Relaxed structures from a DFT study of SiMe3Cl adsorbed on bare RuO2(110)

They can include metastable forms and reference structures, such as a clean host or a free molecule. Learned potentials proposed many of the starting structures, and made any amorphous part.

A slab (C3ClH9O72Ru36Si, net moment 10.3 μB), relaxed in r2SCAN+rVV10 with the first 36 atoms held:
122
Lattice="11.253 0 0 -4.1649 10.4539 0 0 0 30" pbc="T T F"
O 0 0 5
O 8.683 1.742 5
O 6.114 3.484 5
O 3.544 5.227 5
O 0.975 6.969 5
O -1.594 8.711 5
O 2.367 0.725 6.229
Ru 4.341 0.871 6.229
Ru 9.967 0.871 6.229
O 6.316 1.017 6.229
O -0.202 2.467 6.229
Ru 1.772 2.613 6.229
Ru 7.398 2.613 6.229
O 3.747 2.759 6.229
O 8.481 4.21 6.229
Ru -0.797 4.356 6.229
Ru 4.829 4.356 6.229
O 1.177 4.501 6.229
O 5.911 5.952 6.229
Ru 2.26 6.098 6.229
Ru 7.886 6.098 6.229
O -1.392 6.244 6.229
O 3.342 7.694 6.229
Ru -0.31 7.84 6.229
Ru 5.316 7.84 6.229
O 7.29 7.986 6.229
O 0.773 9.436 6.229
Ru -2.879 9.582 6.229
Ru 2.747 9.582 6.229
O 4.721 9.728 6.229
O 0 0 7.457
O 8.683 1.742 7.457
O 6.114 3.484 7.457
O 3.544 5.227 7.457
O 0.975 6.969 7.457
O -1.594 8.711 7.457
O 4.343 0.869 8.099
O 1.771 2.613 8.101
O -0.801 4.358 8.107
O 7.888 6.096 8.109
O 5.319 7.838 8.103
O 2.746 9.582 8.099
Ru 3.058 1.74 9.32
Ru 0.482 3.487 9.328
Ru 9.168 5.228 9.343
Ru 6.608 6.963 9.334
Ru 4.031 8.711 9.319
Ru 1.462 10.453 9.325
Ru 0 -0.001 9.414
O 1.974 0.145 9.376
O 6.709 1.595 9.38
Ru 8.684 1.741 9.416
O -0.596 1.887 9.377
O 4.139 3.337 9.376
Ru 6.113 3.483 9.415
O 8.088 3.63 9.383
O 1.57 5.08 9.377
Ru 3.544 5.226 9.413
O 5.519 5.371 9.379
O -1 6.823 9.384
Ru 0.975 6.968 9.415
O 2.949 7.114 9.375
O 7.684 8.565 9.38
Ru -1.595 8.711 9.415
O 0.38 8.857 9.38
O 5.114 10.307 9.376
O 4.342 0.869 10.566
O 1.773 2.609 10.553
O -0.797 4.35 10.576
O 7.884 6.099 10.591
O 5.314 7.841 10.554
O 2.746 9.581 10.565
O 11.252 0 11.342
O 8.686 1.735 11.342
O 6.106 3.479 11.34
O 3.544 5.228 11.34
O 0.982 6.969 11.341
O -1.595 8.72 11.341
Ru 4.345 0.866 12.416
Ru 1.782 2.604 12.402
Ru -0.793 4.352 12.444
Ru 5.307 7.845 12.402
Ru 2.745 9.583 12.415
Ru 7.88 6.1 12.477
O 2.383 0.737 12.624
O 6.307 0.998 12.623
O -0.173 2.474 12.589
Ru 7.402 2.62 12.646
O 3.739 2.737 12.62
O 8.49 4.223 12.56
O 1.184 4.471 12.575
O 5.902 5.979 12.578
O -1.404 6.23 12.561
O 3.349 7.712 12.626
Ru -0.317 7.832 12.643
O 7.26 7.981 12.579
O 0.785 9.45 12.624
O 4.706 9.714 12.624
Ru 9.975 0.873 12.66
Ru 4.829 4.36 12.658
Ru 2.261 6.089 12.657
Ru -2.888 9.578 12.66
O 0 0.003 13.784
O 8.7 1.764 13.778
O 6.117 3.49 13.768
O 3.54 5.22 13.781
O 0.959 6.94 13.776
O -1.604 8.698 13.77
H -0.283 5.119 14.442
H -1.453 3.655 14.573
Cl 7.69 6.143 15.013
C -0.84 4.413 15.082
H -0.08 3.868 15.649
H -0.728 7.57 15.933
Si -1.92 5.449 16.186
C -1.052 6.965 16.782
H 7.991 3.586 17.053
H -0.168 6.688 17.362
H -1.702 7.575 17.412
C 8.525 4.426 17.501
H 7.816 5.014 18.085
H 9.28 4.027 18.183

A slab (C3ClH9O72Ru36Si, net moment 9.5 μB), relaxed in r2SCAN+rVV10 with the first 36 atoms held:
122
Lattice="11.253 0 0 -4.1649 10.4539 0 0 0 30" pbc="T T F"
O 0 0 5
O 8.683 1.742 5
O 6.114 3.484 5
O 3.544 5.227 5
O 0.975 6.969 5
O -1.594 8.711 5
O 2.367 0.725 6.229
Ru 4.341 0.871 6.229
Ru 9.967 0.871 6.229
O 6.316 1.017 6.229
O -0.202 2.467 6.229
Ru 1.772 2.613 6.229
Ru 7.398 2.613 6.229
O 3.747 2.759 6.229
O 8.481 4.21 6.229
Ru -0.797 4.356 6.229
Ru 4.829 4.356 6.229
O 1.177 4.501 6.229
O 5.911 5.952 6.229
Ru 2.26 6.098 6.229
Ru 7.886 6.098 6.229
O -1.392 6.244 6.229
O 3.342 7.694 6.229
Ru -0.31 7.84 6.229
Ru 5.316 7.84 6.229
O 7.29 7.986 6.229
O 0.773 9.436 6.229
Ru -2.879 9.582 6.229
Ru 2.747 9.582 6.229
O 4.721 9.728 6.229
O 0 0 7.457
O 8.683 1.742 7.457
O 6.114 3.484 7.457
O 3.544 5.227 7.457
O 0.975 6.969 7.457
O -1.594 8.711 7.457
O 4.341 0.869 8.105
O 1.779 2.609 8.103
O -0.797 4.362 8.101
O 7.889 6.104 8.104
O 5.322 7.844 8.102
O 2.741 9.587 8.104
Ru 5.61 0.01 9.345
Ru 3.074 1.73 9.345
Ru 0.491 3.484 9.315
Ru -2.084 5.234 9.334
Ru 6.608 6.97 9.334
Ru 4.031 8.715 9.316
Ru 0 0.003 9.412
O 1.976 0.146 9.386
O 6.704 1.599 9.377
Ru 8.68 1.748 9.409
O -0.597 1.892 9.372
O 4.144 3.335 9.377
Ru 6.116 3.488 9.41
O 8.089 3.637 9.368
O 1.575 5.081 9.377
Ru 3.55 5.226 9.409
O 5.524 5.376 9.368
O -0.997 6.824 9.39
Ru 0.979 6.97 9.412
O 2.954 7.114 9.371
O 7.684 8.568 9.39
Ru -1.594 8.712 9.429
O 0.38 8.859 9.387
O 5.112 10.313 9.379
O 4.343 0.871 10.621
O 1.774 2.611 10.553
O -0.795 4.354 10.553
O 7.882 6.095 10.59
O 5.315 7.843 10.557
O 2.745 9.584 10.556
O 11.236 0.025 11.345
O 8.672 1.764 11.331
O 6.126 3.503 11.333
O 3.569 5.226 11.331
O 1.01 6.963 11.343
O -1.593 8.716 11.349
Ru 1.784 2.61 12.399
Ru -0.779 4.36 12.403
Ru 5.314 7.857 12.407
Ru 2.741 9.592 12.402
Ru 7.901 6.114 12.461
O -1.371 6.237 12.538
O 2.353 0.736 12.574
Ru 4.342 0.871 12.583
O 6.319 1.003 12.588
O -0.185 2.496 12.617
O 3.732 2.756 12.582
O 8.515 4.242 12.616
O 1.186 4.477 12.605
O 5.927 5.994 12.619
O 3.362 7.721 12.623
Ru -0.271 7.823 12.589
O 7.276 8.002 12.562
O 0.788 9.427 12.581
Ru -2.909 9.613 12.593
O 4.696 9.728 12.609
Ru 9.942 0.901 12.67
Ru 7.399 2.627 12.663
Ru 4.84 4.36 12.661
Ru 2.296 6.083 12.671
O 11.195 0.035 13.743
O 1.02 6.917 13.746
O 8.671 1.773 13.799
O 6.131 3.511 13.784
O 3.574 5.223 13.8
O -1.634 8.646 13.892
H 7.519 6.445 14.558
Cl 4.325 0.874 14.879
H -2.165 5.609 14.914
C 8.405 6.4 15.228
Si -1.99 8.074 15.431
H 7.133 9.305 15.835
H 0.242 7.109 15.924
H 7.956 6.061 16.167
C -3.128 9.26 16.286
H -2.711 10.268 16.265
C -0.424 7.836 16.389
H 0.113 8.784 16.467
H -3.236 8.959 17.332
H -0.661 7.494 17.401

A slab (C3ClH9O72Ru36Si, net moment 9.5 μB), relaxed in r2SCAN+rVV10 with the first 36 atoms held:
122
Lattice="11.253 0 0 -4.1649 10.4539 0 0 0 30" pbc="T T F"
O 0 0 5
O 8.683 1.742 5
O 6.114 3.484 5
O 3.544 5.227 5
O 0.975 6.969 5
O -1.594 8.711 5
O 2.367 0.725 6.229
Ru 4.341 0.871 6.229
Ru 9.967 0.871 6.229
O 6.316 1.017 6.229
O -0.202 2.467 6.229
Ru 1.772 2.613 6.229
Ru 7.398 2.613 6.229
O 3.747 2.759 6.229
O 8.481 4.21 6.229
Ru -0.797 4.356 6.229
Ru 4.829 4.356 6.229
O 1.177 4.501 6.229
O 5.911 5.952 6.229
Ru 2.26 6.098 6.229
Ru 7.886 6.098 6.229
O -1.392 6.244 6.229
O 3.342 7.694 6.229
Ru -0.31 7.84 6.229
Ru 5.316 7.84 6.229
O 7.29 7.986 6.229
O 0.773 9.436 6.229
Ru -2.879 9.582 6.229
Ru 2.747 9.582 6.229
O 4.721 9.728 6.229
O 0 0 7.457
O 8.683 1.742 7.457
O 6.114 3.484 7.457
O 3.544 5.227 7.457
O 0.975 6.969 7.457
O -1.594 8.711 7.457
O 4.341 0.869 8.105
O 1.779 2.609 8.103
O -0.797 4.362 8.101
O 7.889 6.104 8.104
O 5.322 7.844 8.102
O 2.741 9.587 8.104
Ru 5.61 0.01 9.345
Ru 3.073 1.73 9.345
Ru 0.49 3.484 9.315
Ru -2.084 5.234 9.334
Ru 6.607 6.97 9.334
Ru 4.031 8.715 9.316
Ru 0 0.003 9.412
O 1.976 0.146 9.386
O 6.704 1.599 9.376
Ru 8.68 1.747 9.409
O -0.597 1.891 9.372
O 4.144 3.335 9.377
Ru 6.116 3.488 9.41
O 8.089 3.637 9.369
O 1.575 5.081 9.377
Ru 3.55 5.226 9.409
O 5.524 5.375 9.368
O -0.997 6.824 9.39
Ru 0.979 6.97 9.412
O 2.954 7.114 9.371
O 7.684 8.568 9.39
Ru -1.594 8.712 9.429
O 0.38 8.859 9.387
O 5.112 10.312 9.378
O 4.343 0.87 10.621
O 1.773 2.611 10.553
O -0.795 4.354 10.553
O 7.882 6.095 10.59
O 5.315 7.843 10.557
O 2.745 9.583 10.556
O 11.236 0.025 11.345
O 8.671 1.763 11.331
O 6.126 3.502 11.333
O 3.569 5.225 11.331
O 1.01 6.963 11.344
O -1.593 8.716 11.349
Ru 1.783 2.61 12.399
Ru -0.779 4.359 12.402
Ru 5.314 7.856 12.407
Ru 2.74 9.592 12.402
Ru 7.901 6.114 12.462
O -1.371 6.236 12.537
O 2.353 0.735 12.574
Ru 4.341 0.87 12.583
O 6.319 1.002 12.589
O -0.185 2.495 12.617
O 3.732 2.756 12.582
O 8.515 4.241 12.615
O 1.186 4.476 12.606
O 5.927 5.993 12.618
O 3.362 7.72 12.623
Ru -0.271 7.822 12.589
O 7.276 8.001 12.563
O 0.788 9.426 12.581
Ru -2.91 9.612 12.593
O 4.696 9.727 12.609
Ru 9.942 0.901 12.67
Ru 7.399 2.627 12.663
Ru 4.84 4.36 12.661
Ru 2.296 6.082 12.671
O 11.195 0.035 13.743
O 1.02 6.916 13.746
O 8.672 1.773 13.799
O 6.131 3.511 13.784
O 3.574 5.223 13.8
O -1.637 8.644 13.892
H 7.518 6.425 14.552
Cl 4.323 0.873 14.879
H -2.164 5.596 14.916
C 8.404 6.388 15.222
Si -1.997 8.065 15.427
H 7.122 9.29 15.834
H 0.241 7.111 15.919
H 7.952 6.054 16.162
C -3.139 9.245 16.284
H -2.724 10.255 16.266
C -0.433 7.828 16.39
H 0.095 8.78 16.479
H -3.246 8.941 17.329
H -0.671 7.475 17.397

A slab (C3ClH9O72Ru36Si, net moment 5.6 μB), relaxed in rev-vdW-DF2 with the first 36 atoms held:
122
Lattice="11.316 0 0 -4.1882 10.5124 0 0 0 30.168" pbc="T T F"
O 0 0 5.028
O 8.732 1.752 5.028
O 6.148 3.503 5.028
O 3.564 5.256 5.028
O 0.981 7.008 5.028
O -1.603 8.76 5.028
O 2.38 0.729 6.264
Ru 4.365 0.876 6.264
Ru 10.023 0.876 6.264
O 6.351 1.023 6.264
O -0.203 2.481 6.264
Ru 1.782 2.628 6.264
Ru 7.439 2.628 6.264
O 3.768 2.775 6.264
O 8.528 4.234 6.264
Ru -0.802 4.38 6.264
Ru 4.856 4.38 6.264
O 1.184 4.526 6.264
O 5.944 5.985 6.264
Ru 2.273 6.132 6.264
Ru 7.93 6.132 6.264
O -1.4 6.279 6.264
O 3.361 7.737 6.264
Ru -0.312 7.884 6.264
Ru 5.346 7.884 6.264
O 7.331 8.031 6.264
O 0.777 9.489 6.264
Ru -2.895 9.636 6.264
Ru 2.762 9.636 6.264
O 4.747 9.783 6.264
O 0 0 7.499
O 8.732 1.752 7.499
O 6.148 3.503 7.499
O 3.564 5.256 7.499
O 0.981 7.008 7.499
O -1.603 8.76 7.499
O 4.367 0.875 8.156
O 1.782 2.629 8.158
O -0.805 4.383 8.163
O 7.932 6.132 8.164
O 5.349 7.883 8.159
O 2.761 9.637 8.156
Ru 5.658 0 9.372
O 1.98 0.139 9.427
O 6.752 1.613 9.431
Ru 3.076 1.751 9.368
O -0.604 1.892 9.427
O 4.168 3.365 9.428
Ru 0.486 3.507 9.373
O 8.128 3.644 9.431
O 1.583 5.117 9.428
Ru 9.219 5.258 9.386
O 5.545 5.395 9.428
O -1 6.869 9.433
Ru 6.644 7.004 9.379
O 2.961 7.148 9.426
O 7.732 8.621 9.43
Ru 4.053 8.761 9.368
O 0.376 8.899 9.43
O 5.148 10.374 9.428
Ru 0 0 9.456
Ru 8.732 1.752 9.456
Ru 6.148 3.504 9.456
Ru 3.564 5.256 9.455
Ru 0.981 7.009 9.456
Ru -1.604 8.761 9.456
O 4.367 0.875 10.6
O 1.783 2.626 10.589
O -0.801 4.376 10.609
O 7.929 6.135 10.622
O 5.344 7.887 10.59
O 2.762 9.637 10.599
O 0.001 0.002 11.39
O 8.736 1.752 11.39
O 6.143 3.507 11.388
O 3.567 5.258 11.388
O 0.986 7.009 11.389
O -1.607 8.77 11.389
Ru 4.371 0.876 12.476
Ru 1.79 2.625 12.462
Ru -0.797 4.383 12.5
Ru 7.925 6.138 12.532
Ru 5.34 7.893 12.463
Ru 2.762 9.64 12.474
O 2.401 0.752 12.631
O 6.342 1.005 12.628
O -0.174 2.499 12.609
O 3.755 2.751 12.626
O 8.54 4.254 12.59
O 1.186 4.499 12.597
O 5.941 6.02 12.601
O -1.415 6.267 12.589
O 3.372 7.763 12.632
O 7.303 8.022 12.601
O 0.793 9.509 12.63
O 4.732 9.768 12.63
Ru 10.027 0.885 12.699
Ru 7.448 2.637 12.687
Ru 4.857 4.388 12.694
Ru 2.271 6.131 12.695
Ru -0.315 7.879 12.683
Ru -2.9 9.634 12.695
O 0.003 0.008 13.796
O 8.748 1.78 13.816
O 6.149 3.505 13.785
O 3.558 5.251 13.798
O 0.961 6.983 13.811
O -1.606 8.755 13.793
H -0.306 5.141 14.482
H 9.839 3.662 14.65
C -0.86 4.437 15.145
Cl 7.718 6.176 15.057
H -0.086 3.904 15.72
H -0.762 7.639 15.983
Si -1.941 5.492 16.248
C -1.08 7.027 16.839
H 8.017 3.628 17.129
H -0.186 6.756 17.423
H -1.741 7.632 17.475
C 8.553 4.478 17.575
H 7.836 5.079 18.152
H 9.309 4.084 18.272

A slab (C3ClH9O72Ru36Si, net moment 7.8 μB), relaxed in vdW-DF2 with the first 36 atoms held:
122
Lattice="11.6063 0 0 -4.2956 10.7821 0 0 0 30.942" pbc="T T F"
O 0 0 5.157
O 8.956 1.797 5.157
O 6.306 3.593 5.157
O 3.655 5.391 5.157
O 1.006 7.188 5.157
O -1.644 8.985 5.157
O 2.441 0.748 6.425
Ru 4.477 0.898 6.425
Ru 10.28 0.898 6.425
O 6.514 1.049 6.425
O -0.208 2.545 6.425
Ru 1.828 2.695 6.425
Ru 7.63 2.695 6.425
O 3.865 2.846 6.425
O 8.747 4.342 6.425
Ru -0.822 4.493 6.425
Ru 4.981 4.493 6.425
O 1.214 4.642 6.425
O 6.097 6.139 6.425
Ru 2.331 6.29 6.425
Ru 8.134 6.29 6.425
O -1.436 6.44 6.425
O 3.447 7.936 6.425
Ru -0.32 8.086 6.425
Ru 5.483 8.086 6.425
O 7.519 8.237 6.425
O 0.797 9.732 6.425
Ru -2.969 9.883 6.425
Ru 2.833 9.883 6.425
O 4.869 10.034 6.425
O 0 0 7.691
O 8.956 1.797 7.691
O 6.306 3.593 7.691
O 3.655 5.391 7.691
O 1.006 7.188 7.691
O -1.644 8.985 7.691
O 4.479 0.898 8.367
O 1.828 2.696 8.367
O -0.825 4.495 8.372
O 8.135 6.29 8.375
O 5.487 8.085 8.37
O 2.833 9.885 8.366
Ru 5.804 0 9.619
Ru 3.155 1.797 9.616
Ru 0.501 3.596 9.617
Ru 9.454 5.395 9.632
Ru 6.816 7.184 9.628
Ru 4.158 8.986 9.614
Ru 0.001 0.001 9.699
O 2.034 0.147 9.67
O 6.924 1.652 9.674
Ru 8.957 1.797 9.701
O -0.616 1.944 9.67
O 4.273 3.449 9.672
Ru 6.306 3.595 9.7
O 8.339 3.741 9.675
O 1.623 5.245 9.671
Ru 3.656 5.392 9.699
O 5.69 5.537 9.673
O -1.028 7.043 9.677
Ru 1.007 7.189 9.7
O 3.04 7.335 9.669
O 7.929 8.84 9.674
Ru -1.645 8.987 9.7
O 0.389 9.131 9.673
O 5.277 10.637 9.671
O 4.479 0.899 10.884
O 1.83 2.694 10.878
O -0.821 4.491 10.885
O 8.134 6.292 10.912
O 5.482 8.089 10.876
O 2.834 9.884 10.885
O 0 0.004 11.679
O 8.96 1.796 11.681
O 6.304 3.596 11.678
O 3.656 5.395 11.678
O 1.012 7.19 11.679
O -1.645 8.993 11.678
Ru 4.482 0.9 12.802
Ru 1.834 2.694 12.794
Ru -0.818 4.494 12.807
Ru 5.48 8.093 12.79
Ru 2.834 9.887 12.803
O 8.767 4.361 12.942
O 6.095 6.174 12.947
Ru 8.131 6.295 12.865
O -1.444 6.423 12.938
O 7.49 8.229 12.945
O 2.461 0.773 12.974
Ru 10.286 0.903 13.041
O 6.502 1.029 12.97
O -0.182 2.567 12.961
Ru 7.638 2.703 13.023
O 3.85 2.824 12.97
Ru 4.981 4.501 13.029
O 1.21 4.615 12.951
Ru 2.332 6.289 13.04
O 3.464 7.964 12.978
Ru -0.32 8.084 13.015
O 0.814 9.756 12.97
Ru -2.976 9.884 13.03
O 4.854 10.014 12.976
O 6.307 3.599 14.14
O -1.648 8.981 14.142
O 0.002 0.01 14.165
O 8.967 1.808 14.168
O 3.648 5.39 14.165
O 1 7.175 14.166
H -0.408 5.12 15.025
H 10.044 3.746 15.381
Cl 7.915 6.342 15.523
C -0.955 4.555 15.795
H -0.726 7.844 16.308
H -0.187 4.1 16.429
Si -2.003 5.769 16.782
C -1.093 7.348 17.208
H -1.742 8.043 17.744
H -0.234 7.116 17.846
H 8.213 4.062 17.937
C 8.78 4.941 18.251
H 8.099 5.625 18.763
H 9.54 4.618 18.97

A slab (C3ClH9O72Ru36Si, net moment 3.4 μB), relaxed in rev-vdW-DF2 with the first 36 atoms held:
122
Lattice="11.316 0 0 -4.1882 10.5124 0 0 0 30.168" pbc="T T F"
O 0 0 5.028
O 8.732 1.752 5.028
O 6.148 3.503 5.028
O 3.564 5.256 5.028
O 0.981 7.008 5.028
O -1.603 8.76 5.028
O 2.38 0.729 6.264
Ru 4.365 0.876 6.264
Ru 10.023 0.876 6.264
O 6.351 1.023 6.264
O -0.203 2.481 6.264
Ru 1.782 2.628 6.264
Ru 7.439 2.628 6.264
O 3.768 2.775 6.264
O 8.528 4.234 6.264
Ru -0.802 4.38 6.264
Ru 4.856 4.38 6.264
O 1.184 4.526 6.264
O 5.944 5.985 6.264
Ru 2.273 6.132 6.264
Ru 7.93 6.132 6.264
O -1.4 6.279 6.264
O 3.361 7.737 6.264
Ru -0.312 7.884 6.264
Ru 5.346 7.884 6.264
O 7.331 8.031 6.264
O 0.777 9.489 6.264
Ru -2.895 9.636 6.264
Ru 2.762 9.636 6.264
O 4.747 9.783 6.264
O 0 0 7.499
O 8.732 1.752 7.499
O 6.148 3.503 7.499
O 3.564 5.256 7.499
O 0.981 7.008 7.499
O -1.603 8.76 7.499
O 4.367 0.876 8.163
O 1.789 2.628 8.161
O -0.802 4.385 8.159
O 7.933 6.137 8.161
O 5.35 7.886 8.159
O 2.761 9.642 8.162
Ru 5.644 0.011 9.39
O 1.985 0.14 9.431
O 6.749 1.616 9.43
Ru 3.09 1.742 9.389
Ru 8.732 1.756 9.446
O -0.601 1.894 9.422
O 4.172 3.363 9.43
Ru 0.494 3.505 9.367
O 8.128 3.648 9.424
O 1.585 5.12 9.43
Ru -2.096 5.262 9.38
Ru 3.568 5.257 9.446
O 5.548 5.396 9.424
O -1 6.871 9.436
Ru 6.643 7.008 9.38
O 2.963 7.151 9.422
O 7.734 8.622 9.436
Ru 4.054 8.764 9.368
O 0.376 8.904 9.431
O 5.15 10.375 9.431
Ru 0.004 0.002 9.456
Ru 6.15 3.506 9.459
Ru 0.982 7.012 9.456
Ru -1.603 8.761 9.456
O 4.367 0.876 10.649
O 1.785 2.621 10.592
O -0.799 4.382 10.592
O 7.925 6.127 10.622
O 5.347 7.888 10.595
O 2.755 9.637 10.594
O -0.006 0.022 11.398
O 8.727 1.768 11.375
O 6.156 3.513 11.387
O 3.581 5.258 11.375
O 1.007 7.01 11.398
O -1.602 8.764 11.394
Ru 1.792 2.62 12.466
Ru -0.789 4.384 12.467
Ru 7.942 6.143 12.517
Ru 5.347 7.896 12.47
Ru 2.752 9.643 12.469
O 2.387 0.745 12.605
Ru 4.368 0.879 12.619
O 6.354 0.998 12.604
O -0.181 2.511 12.63
O 3.745 2.768 12.599
O 8.566 4.26 12.632
O 1.182 4.496 12.621
O 5.954 6.027 12.635
O -1.392 6.267 12.575
O 3.381 7.768 12.632
O 7.319 8.032 12.591
O 0.789 9.5 12.609
O 4.721 9.768 12.622
Ru 9.995 0.899 12.697
Ru 7.458 2.622 12.693
Ru 4.845 4.392 12.692
Ru 2.306 6.113 12.699
Ru -0.289 7.876 12.653
Ru -2.91 9.655 12.656
O 11.29 0.013 13.735
O 6.166 3.529 13.726
O 0.996 6.981 13.737
O 3.579 5.271 13.85
O 8.743 1.772 13.851
O -1.639 8.703 13.985
H 7.603 6.461 14.594
Cl 4.373 0.91 14.934
H -2.139 5.631 15.011
C 8.47 6.419 15.305
Si -2.004 8.109 15.528
H 7.172 9.36 15.894
H 0.259 7.174 15.997
H 7.984 6.077 16.234
C -3.161 9.293 16.381
H -2.727 10.304 16.397
C -0.422 7.886 16.484
H 0.099 8.851 16.573
H -3.309 8.968 17.422
H -0.646 7.518 17.498

A slab (C3ClH9O72Ru36Si, net moment 6.8 μB), relaxed in vdW-DF2 with the first 36 atoms held:
122
Lattice="11.6063 0 0 -4.2956 10.7821 0 0 0 30.942" pbc="T T F"
O 0 0 5.157
O 8.956 1.797 5.157
O 6.306 3.593 5.157
O 3.655 5.391 5.157
O 1.006 7.188 5.157
O -1.644 8.985 5.157
O 2.441 0.748 6.425
Ru 4.477 0.898 6.425
Ru 10.28 0.898 6.425
O 6.514 1.049 6.425
O -0.208 2.545 6.425
Ru 1.828 2.695 6.425
Ru 7.63 2.695 6.425
O 3.865 2.846 6.425
O 8.747 4.342 6.425
Ru -0.822 4.493 6.425
Ru 4.981 4.493 6.425
O 1.214 4.642 6.425
O 6.097 6.139 6.425
Ru 2.331 6.29 6.425
Ru 8.134 6.29 6.425
O -1.436 6.44 6.425
O 3.447 7.936 6.425
Ru -0.32 8.086 6.425
Ru 5.483 8.086 6.425
O 7.519 8.237 6.425
O 0.797 9.732 6.425
Ru -2.969 9.883 6.425
Ru 2.833 9.883 6.425
O 4.869 10.034 6.425
O 0 0 7.691
O 8.956 1.797 7.691
O 6.306 3.593 7.691
O 3.655 5.391 7.691
O 1.006 7.188 7.691
O -1.644 8.985 7.691
O 4.479 0.899 8.376
O 1.832 2.695 8.371
O -0.821 4.496 8.368
O 8.135 6.293 8.37
O 5.486 8.089 8.368
O 2.831 9.887 8.372
Ru 5.787 0.011 9.638
Ru 3.17 1.786 9.638
Ru 0.506 3.593 9.612
Ru -2.148 5.395 9.623
Ru 6.811 7.189 9.624
Ru 4.156 8.988 9.613
Ru 0.002 0.002 9.696
O 2.038 0.145 9.677
O 6.92 1.654 9.674
Ru 8.956 1.8 9.695
O -0.616 1.945 9.665
O 4.276 3.446 9.674
Ru 6.308 3.596 9.697
O 8.34 3.743 9.667
O 1.624 5.246 9.671
Ru 3.658 5.392 9.694
O 5.691 5.539 9.667
O -1.028 7.044 9.68
Ru 1.007 7.19 9.696
O 3.041 7.336 9.664
O 7.93 8.84 9.68
Ru -1.645 8.985 9.709
O 0.386 9.135 9.677
O 5.278 10.638 9.671
O 4.477 0.895 10.933
O 1.83 2.689 10.876
O -0.82 4.493 10.879
O 8.13 6.287 10.895
O 5.483 8.09 10.881
O 2.826 9.884 10.878
O -0.009 0.023 11.68
O 8.957 1.807 11.669
O 6.313 3.604 11.671
O 3.665 5.397 11.669
O 1.033 7.187 11.679
O -1.643 8.99 11.695
Ru 1.837 2.692 12.79
Ru -0.813 4.499 12.798
Ru 8.144 6.303 12.822
Ru 5.485 8.098 12.8
Ru 2.825 9.892 12.793
O 2.437 0.765 12.943
O 6.517 1.023 12.941
O 3.838 2.84 12.934
O -1.428 6.434 12.918
O 7.51 8.242 12.928
O 0.812 9.736 12.948
Ru 4.477 0.901 12.959
Ru 10.264 0.917 13.04
O -0.183 2.579 12.975
Ru 7.633 2.698 13.022
O 8.78 4.373 12.972
Ru 4.982 4.495 13.019
O 1.206 4.612 12.964
O 6.112 6.18 12.972
Ru 2.353 6.281 13.041
O 3.467 7.973 12.977
Ru -0.287 8.075 12.98
Ru -2.991 9.91 12.983
O 4.843 10.016 12.966
O 11.568 0.013 14.114
O 6.317 3.611 14.116
O 1.026 7.151 14.119
O 8.966 1.811 14.168
O 3.663 5.404 14.165
O -1.669 8.938 14.339
H 7.96 6.734 15.148
Cl 4.489 0.954 15.327
H -2.106 5.947 15.612
C 8.798 6.741 15.872
Si -1.954 8.448 15.953
H 0.329 7.532 16.406
H 7.533 9.738 16.356
H -2.643 10.705 16.723
H 8.338 6.469 16.827
C -3.074 9.702 16.791
C -0.324 8.274 16.868
H 0.206 9.229 16.89
H -0.519 7.966 17.9
H -3.168 9.446 17.851
